Relaxed point defects in NbIr (P4/mmm)

Each is one defect in a periodic cell, named by the atoms that it adds and removes. Nearby atoms may have rearranged, and its site needn't be the most stable one. Unless it was free, the lattice is the bulk crystal's, which may come from another functional.

One Nb vacancy (Ir24Nb23), relaxed in r2SCAN:
47
Lattice="5.7229 0 7.7377 -2.8615 8.5844 -3.8688 -5.7229 -2.8615 7.7377" pbc="T T T"
Ir -1.431 4.292 -1.934
Ir -1.463 7.154 -1.904
Nb -0.056 2.754 0.005
Nb -0.059 5.781 0.029
Nb -2.838 5.77 0.123
Ir 1.431 4.292 1.934
Ir -1.395 1.409 1.983
Ir 1.404 1.408 1.955
Ir -1.398 4.282 2.036
Ir -4.315 4.296 2.063
Ir -1.395 7.166 2.165
Nb -5.81 2.737 3.825
Nb -2.856 2.675 3.841
Nb -2.898 -0.077 3.908
Nb 2.861 0 3.869
Nb 0.11 2.763 3.947
Nb -2.855 5.617 3.879
Nb -6.099 5.674 3.866
Nb 0.192 5.66 3.886
Nb 0.028 -0.054 3.982
Ir -1.392 7.175 5.579
Ir -4.334 4.288 5.657
Ir -1.417 4.279 5.727
Ir -4.334 -1.452 5.781
Ir -4.334 1.431 5.787
Ir 1.473 4.292 5.82
Ir 1.472 7.175 5.826
Ir -1.444 1.444 5.88
Ir 1.473 1.435 5.949
Ir -1.47 -1.452 6.028
Nb -2.889 5.777 7.624
Nb 3.237 0.049 7.741
Nb -3.053 0.063 7.72
Nb -0.007 0.106 7.728
Nb -2.971 2.96 7.659
Nb 0.036 5.8 7.698
Nb -0.005 3.048 7.765
Nb 2.949 2.986 7.781
Ir -1.466 -1.443 9.441
Ir 1.454 1.427 9.544
Ir -1.464 1.441 9.57
Ir -1.466 4.314 9.624
Ir -4.265 4.315 9.651
Nb -0.023 -0.047 11.483
Nb -2.803 -0.058 11.578
Nb -2.805 2.969 11.602
Ir -1.398 -1.431 13.51

One Ir vacancy (Ir23Nb24), relaxed in r2SCAN:
47
Lattice="5.7229 0 7.7377 -2.8615 8.5844 -3.8688 -5.7229 -2.8615 7.7377" pbc="T T T"
Ir -1.436 4.265 -1.831
Ir -1.444 7.148 -1.84
Nb -3.018 5.686 -0.008
Nb 0 5.723 0
Nb -0.038 2.765 0.097
Ir -1.441 7.165 1.792
Ir -1.483 1.421 1.913
Ir -1.458 4.294 1.85
Ir -4.3 4.283 1.971
Nb -0.116 0.035 3.789
Nb -0.054 2.932 3.771
Nb -2.827 5.732 3.838
Nb -0.03 5.757 3.807
Nb -2.94 -0.022 3.926
Nb -5.693 2.828 3.931
Nb -2.896 2.852 3.9
Nb 2.861 5.723 3.869
Nb 2.808 8.485 3.909
Nb -5.669 5.652 3.967
Ir 1.418 1.442 5.596
Ir -1.427 -1.427 5.808
Ir -1.435 1.427 5.799
Ir 4.292 1.431 5.803
Ir -1.423 4.301 5.767
Ir 1.419 4.29 5.755
Ir 1.403 7.149 5.801
Ir -4.282 1.42 5.945
Ir -4.265 4.29 5.888
Ir -4.28 -1.442 6.01
Nb 0.078 0.022 7.68
Nb 2.799 -0.026 7.656
Nb 2.734 2.793 7.683
Nb -2.705 2.898 7.745
Nb 0.032 2.861 7.712
Nb -2.746 -0.035 7.817
Nb -0.032 5.723 7.763
Nb -2.734 5.792 7.792
Ir -4.278 1.436 9.578
Ir -4.287 4.319 9.569
Ir -1.379 -1.421 9.694
Ir 1.443 -1.419 9.657
Ir -1.403 1.436 9.674
Ir 1.418 1.419 9.687
Ir -1.419 4.295 9.721
Nb -2.823 -2.765 11.51
Nb -2.808 0.1 11.566
Nb 0.062 0.026 11.688
